Relaxed structures: Pm-3m NbRh3(100) on I4/mmm Ba2ZrO4(001)

5 cells of NbRh3(100) on 4 of Ba2ZrO4(001), with [02-1] along [010]; the film is strained by −3.1% and −3.1% in the plane and +3.1% along its normal. The learned potential PET-MAD placed the film on the substrate, for up to three pairs of terminations. DFT then relaxed up to 6 Å on each side of the interface, with the rest of the substrate held and the rest of the film rigid, and the same atoms of each slab alone.

The interface (24 Ba, 15 Nb, 48 O, 45 Rh and 12 Zr atoms), relaxed in r2SCAN+rVV10:
144
Lattice="8.3632 0 0 0 8.3632 0 0 0 43.2" pbc="T T F"
O 4.17 0.004 6.532
O 8.352 0.004 6.532
O 4.17 4.186 6.532
O 8.352 4.186 6.532
Ba 2.094 2.093 6.65
Ba 6.276 2.093 6.65
Ba 2.094 6.275 6.65
Ba 6.276 6.275 6.65
Zr 4.179 0.002 8.596
Zr 8.36 0.002 8.596
O 4.175 2.093 8.602
O 8.357 2.093 8.602
O 2.086 4.179 8.6
Zr 4.179 4.184 8.596
O 6.268 4.179 8.6
Zr 8.36 4.184 8.596
O 4.175 6.275 8.602
O 8.357 6.275 8.602
O 2.086 8.36 8.6
O 6.268 8.36 8.6
Ba 2.088 2.091 10.605
Ba 6.269 2.091 10.605
Ba 2.088 6.273 10.605
Ba 6.269 6.273 10.605
O 4.176 0.008 10.746
O 8.358 0.008 10.746
O 4.176 4.19 10.746
O 8.358 4.19 10.746
O 2.091 2.091 13.21
O 6.272 2.091 13.21
O 2.091 6.272 13.21
O 6.272 6.272 13.21
Ba 0 0 13.346
Ba 4.182 0 13.346
Ba 0 4.182 13.346
Ba 4.182 4.182 13.346
O 2.091 0 15.328
O 6.272 0 15.328
O 0 2.091 15.328
Zr 2.091 2.091 15.328
O 4.182 2.091 15.328
Zr 6.272 2.091 15.328
O 2.091 4.182 15.328
O 6.272 4.182 15.328
O 0 6.272 15.328
Zr 2.091 6.272 15.328
O 4.182 6.272 15.328
Zr 6.272 6.272 15.328
Ba 0 0 17.311
Ba 4.182 0 17.311
Ba 0 4.182 17.311
Ba 4.182 4.182 17.311
O 2.091 2.091 17.447
O 6.272 2.091 17.447
O 2.091 6.272 17.447
O 6.272 6.272 17.447
O 4.094 0.018 19.95
O 0.013 0.089 19.949
O 4.165 4.097 19.95
O 0.085 4.17 19.949
Ba 2.09 2.092 20.075
Ba 6.27 2.092 20.068
Ba 2.09 6.274 20.068
Ba 6.271 6.274 20.059
O 6.241 0.027 21.929
O 6.3 4.159 21.929
O 4.154 6.245 21.928
O 0.023 6.304 21.929
Zr 8.345 0.029 22.033
Zr 0.024 4.2 22.032
Zr 4.196 4.158 22.034
Zr 4.154 8.349 22.035
O 2.062 0.03 22.12
O 0.025 2.12 22.119
O 4.152 2.066 22.121
O 2.116 4.157 22.12
Ba 6.27 6.276 23.801
Ba 6.267 2.093 24.017
Ba 2.09 6.276 24.017
Ba 2.088 2.095 24.113
O 4.463 4.21 24.213
O 8.339 4.466 24.211
O 4.203 8.082 24.212
O 8.079 8.345 24.211
Nb 4.725 4.204 26.286
Nb 8.346 4.728 26.279
Nb 4.195 7.821 26.287
Nb 7.818 8.355 26.28
Rh 6.276 6.282 26.841
Rh 4.915 1.632 26.922
Rh 7.608 2.563 26.919
Rh 2.552 4.938 26.92
Rh 1.621 7.631 26.921
Nb 2.086 2.104 27.162
Rh 3.045 0.429 28.802
Rh 0.411 1.146 28.805
Rh 3.761 3.063 28.804
Rh 1.128 3.779 28.807
Rh 7.026 4.585 28.793
Rh 4.569 5.53 28.787
Rh 7.968 7.044 28.797
Rh 5.513 7.985 28.791
Rh 6.266 2.104 29.046
Rh 2.086 6.285 29.046
Nb 2.085 2.104 30.748
Nb 7.108 0.404 30.821
Rh 4.58 1.264 30.846
Rh 7.953 2.944 30.846
Nb 5.428 3.804 30.82
Rh 2.927 4.6 30.846
Nb 0.386 5.446 30.821
Rh 6.267 6.285 30.813
Nb 3.786 7.126 30.82
Rh 1.247 7.973 30.846
Rh 2.923 0.431 32.806
Rh 0.413 1.268 32.806
Rh 6.268 2.104 32.806
Rh 3.759 2.941 32.806
Rh 1.25 3.777 32.806
Rh 7.104 4.613 32.806
Rh 4.595 5.449 32.806
Rh 2.086 6.286 32.806
Rh 7.941 7.122 32.806
Rh 5.431 7.958 32.806
Nb 7.103 0.43 34.824
Rh 4.595 1.267 34.797
Nb 2.085 2.103 34.824
Rh 7.94 2.94 34.797
Nb 5.43 3.776 34.824
Rh 2.922 4.612 34.797
Nb 0.412 5.449 34.824
Rh 6.268 6.285 34.797
Nb 3.757 7.121 34.824
Rh 1.25 7.958 34.797
Rh 2.924 0.431 36.668
Rh 0.416 1.267 36.668
Rh 6.269 2.104 36.668
Rh 3.761 2.939 36.668
Rh 1.251 3.776 36.668
Rh 7.106 4.612 36.668
Rh 4.596 5.449 36.668
Rh 2.088 6.285 36.668
Rh 7.942 7.122 36.668
Rh 5.434 7.957 36.668

The strained slab of Pm-3m NbRh3(100) alone (15 Nb and 45 Rh atoms), relaxed in r2SCAN+rVV10:
60
Lattice="8.3632 0 0 0 8.3632 0 0 0 23.04" pbc="T T F"
Rh 4.591 1.28 6.63
Rh 7.936 2.953 6.63
Rh 2.918 4.625 6.63
Rh 6.264 6.298 6.629
Rh 1.246 7.971 6.63
Nb 7.101 0.441 6.663
Nb 2.082 2.113 6.663
Nb 5.428 3.786 6.663
Nb 0.41 5.459 6.663
Nb 3.755 7.131 6.663
Rh 2.918 0.442 8.57
Rh 0.409 1.279 8.57
Rh 6.264 2.115 8.569
Rh 3.755 2.951 8.57
Rh 1.246 3.788 8.57
Rh 7.1 4.624 8.57
Rh 4.591 5.46 8.569
Rh 2.082 6.297 8.57
Rh 7.936 7.133 8.569
Rh 5.427 7.969 8.57
Nb 7.1 0.442 10.585
Rh 4.591 1.279 10.572
Nb 2.082 2.115 10.585
Rh 7.936 2.951 10.572
Nb 5.427 3.788 10.585
Rh 2.918 4.624 10.572
Nb 0.409 5.46 10.585
Rh 6.264 6.297 10.572
Nb 3.755 7.133 10.585
Rh 1.246 7.969 10.572
Rh 2.919 0.442 12.542
Rh 0.409 1.279 12.542
Rh 6.264 2.115 12.542
Rh 3.755 2.951 12.542
Rh 1.246 3.788 12.542
Rh 7.1 4.624 12.542
Rh 4.591 5.46 12.542
Rh 2.082 6.297 12.542
Rh 7.937 7.133 12.542
Rh 5.427 7.969 12.542
Rh 4.591 1.278 14.533
Rh 7.936 2.95 14.533
Rh 2.918 4.623 14.533
Rh 6.264 6.296 14.533
Rh 1.246 7.968 14.533
Nb 7.099 0.441 14.56
Nb 2.081 2.114 14.56
Nb 5.426 3.787 14.56
Nb 0.408 5.459 14.56
Nb 3.753 7.132 14.56
Rh 2.92 0.442 16.404
Rh 0.412 1.277 16.404
Rh 6.265 2.114 16.404
Rh 3.757 2.95 16.404
Rh 1.247 3.787 16.404
Rh 7.102 4.623 16.404
Rh 4.593 5.46 16.404
Rh 2.084 6.295 16.404
Rh 7.938 7.132 16.404
Rh 5.43 7.968 16.404

The interface (24 Ba, 15 Nb, 48 O, 45 Rh and 12 Zr atoms), relaxed in r2SCAN+rVV10:
144
Lattice="8.3632 0 0 0 8.3632 0 0 0 43.2" pbc="T T F"
O 4.17 0.004 6.597
O 8.352 0.004 6.597
O 4.17 4.186 6.597
O 8.352 4.186 6.597
Ba 2.094 2.093 6.715
Ba 6.276 2.093 6.715
Ba 2.094 6.275 6.715
Ba 6.276 6.275 6.715
Zr 4.179 0.002 8.661
Zr 8.36 0.002 8.661
O 4.175 2.093 8.667
O 8.357 2.093 8.667
O 2.086 4.179 8.665
Zr 4.179 4.184 8.661
O 6.268 4.179 8.665
Zr 8.36 4.184 8.661
O 4.175 6.275 8.667
O 8.357 6.275 8.667
O 2.086 8.36 8.665
O 6.268 8.36 8.665
Ba 2.088 2.091 10.67
Ba 6.269 2.091 10.67
Ba 2.088 6.273 10.67
Ba 6.269 6.273 10.67
O 4.176 0.008 10.812
O 8.358 0.008 10.812
O 4.176 4.19 10.812
O 8.358 4.19 10.812
O 2.091 2.091 13.275
O 6.272 2.091 13.275
O 2.091 6.272 13.275
O 6.272 6.272 13.275
Ba 0 0 13.411
Ba 4.182 0 13.411
Ba 0 4.182 13.411
Ba 4.182 4.182 13.411
O 2.091 0 15.393
O 6.272 0 15.393
O 0 2.091 15.393
Zr 2.091 2.091 15.393
O 4.182 2.091 15.393
Zr 6.272 2.091 15.393
O 2.091 4.182 15.393
O 6.272 4.182 15.393
O 0 6.272 15.393
Zr 2.091 6.272 15.393
O 4.182 6.272 15.393
Zr 6.272 6.272 15.393
Ba 0 0 17.376
Ba 4.182 0 17.376
Ba 0 4.182 17.376
Ba 4.182 4.182 17.376
O 2.091 2.091 17.512
O 6.272 2.091 17.512
O 2.091 6.272 17.512
O 6.272 6.272 17.512
O 4.174 0.072 20.003
O 4.201 4.128 19.988
O 8.348 4.233 20.003
O 0.015 8.303 19.962
Ba 2.112 2.085 20.123
Ba 6.255 2.095 20.124
Ba 2.081 6.266 20.123
Ba 6.285 6.257 20.123
O 0.014 2.092 22.012
O 4.194 6.282 22.015
O 6.265 0.002 22.072
Zr 0.004 4.165 22.082
O 2.084 4.178 22.082
Zr 4.181 4.179 22.141
O 6.284 4.162 22.132
O 2.104 8.342 22.097
Zr 4.187 8.352 22.081
Zr 8.362 8.353 22.102
O 4.179 2.08 22.189
O 8.353 6.253 22.153
O 8.348 0.126 24.128
Ba 2.056 2.031 24.066
Ba 6.314 2.047 24.073
Ba 2.092 6.265 24.058
Ba 6.26 6.255 24.069
O 4.149 4.37 24.175
O 0.045 4.063 24.278
O 4.21 8.261 24.281
Rh 0.074 4.018 26.356
Rh 4.251 8.172 26.368
Rh 3.526 5.65 26.823
Rh 1.768 0.594 26.888
Rh 7.642 1.443 26.869
Rh 5.027 2.239 26.875
Rh 2.547 3.196 26.871
Rh 5.976 4.703 26.855
Rh 0.925 6.457 26.9
Rh 6.78 7.31 26.892
Rh 5.889 0.59 28.738
Nb 3.398 1.439 28.673
Rh 0.917 2.331 28.742
Nb 6.787 3.069 28.652
Nb 1.774 4.82 28.678
Rh 7.627 5.549 28.733
Nb 5.146 6.451 28.658
Rh 2.679 7.29 28.726
Nb 0.094 8.129 28.701
Rh 4.278 3.947 28.781
Rh 1.771 0.596 30.708
Rh 7.623 1.44 30.713
Rh 5.113 2.271 30.715
Rh 2.6 3.109 30.711
Rh 0.095 3.944 30.729
Rh 5.954 4.783 30.714
Rh 3.44 5.624 30.712
Rh 0.927 6.45 30.706
Rh 6.781 7.293 30.711
Rh 4.277 8.127 30.728
Rh 5.948 0.6 32.691
Nb 3.441 1.438 32.659
Rh 0.93 2.273 32.691
Nb 6.786 3.111 32.659
Rh 4.276 3.945 32.691
Nb 1.768 4.784 32.659
Rh 7.621 5.618 32.691
Nb 5.113 6.457 32.659
Rh 2.603 7.291 32.691
Nb 0.095 8.129 32.659
Rh 1.767 0.601 34.685
Rh 7.621 1.437 34.685
Rh 5.113 2.273 34.685
Rh 2.603 3.109 34.685
Rh 0.095 3.946 34.685
Rh 5.948 4.782 34.685
Rh 3.44 5.619 34.685
Rh 0.93 6.455 34.685
Rh 6.785 7.291 34.685
Rh 4.275 8.127 34.685
Rh 5.95 0.602 36.587
Nb 3.443 1.437 36.632
Rh 0.932 2.275 36.587
Nb 6.788 3.11 36.632
Rh 4.277 3.948 36.587
Nb 1.77 4.783 36.632
Rh 7.623 5.62 36.587
Nb 5.116 6.455 36.632
Rh 2.605 7.293 36.587
Nb 0.098 8.128 36.632

The strained slab of Pm-3m NbRh3(100) alone (15 Nb and 45 Rh atoms), relaxed in r2SCAN+rVV10:
60
Lattice="8.3632 0 0 0 8.3632 0 0 0 23.04" pbc="T T F"
Rh 1.766 0.596 6.606
Rh 7.62 1.433 6.606
Rh 5.111 2.269 6.606
Rh 2.602 3.105 6.606
Rh 0.093 3.942 6.606
Rh 5.947 4.778 6.606
Rh 3.438 5.614 6.606
Rh 0.929 6.451 6.606
Rh 6.783 7.287 6.606
Rh 4.274 8.123 6.606
Nb 3.438 1.433 8.421
Nb 6.783 3.105 8.421
Nb 1.766 4.778 8.421
Nb 5.111 6.45 8.421
Nb 0.093 8.123 8.421
Rh 5.947 0.596 8.532
Rh 0.929 2.269 8.532
Rh 4.274 3.942 8.532
Rh 7.62 5.614 8.532
Rh 2.602 7.287 8.532
Rh 1.766 0.596 10.486
Rh 7.62 1.433 10.486
Rh 5.111 2.269 10.486
Rh 2.602 3.105 10.486
Rh 0.093 3.942 10.486
Rh 5.947 4.778 10.486
Rh 3.438 5.614 10.486
Rh 0.929 6.45 10.486
Rh 6.783 7.287 10.486
Rh 4.274 8.123 10.486
Nb 3.439 1.434 12.432
Nb 6.784 3.106 12.432
Nb 1.766 4.779 12.432
Nb 5.111 6.452 12.432
Nb 0.093 8.124 12.432
Rh 5.946 0.595 12.465
Rh 0.928 2.268 12.465
Rh 4.274 3.941 12.465
Rh 7.619 5.613 12.465
Rh 2.601 7.286 12.465
Rh 1.766 0.596 14.458
Rh 7.619 1.432 14.459
Rh 5.111 2.269 14.458
Rh 2.601 3.104 14.459
Rh 0.093 3.941 14.458
Rh 5.946 4.777 14.459
Rh 3.438 5.614 14.458
Rh 0.928 6.45 14.459
Rh 6.784 7.287 14.458
Rh 4.274 8.123 14.459
Rh 5.948 0.598 16.361
Nb 3.441 1.433 16.406
Rh 0.93 2.27 16.361
Nb 6.787 3.105 16.406
Rh 4.276 3.943 16.361
Nb 1.769 4.778 16.406
Rh 7.621 5.616 16.361
Nb 5.114 6.45 16.406
Rh 2.603 7.288 16.361
Nb 0.096 8.123 16.406
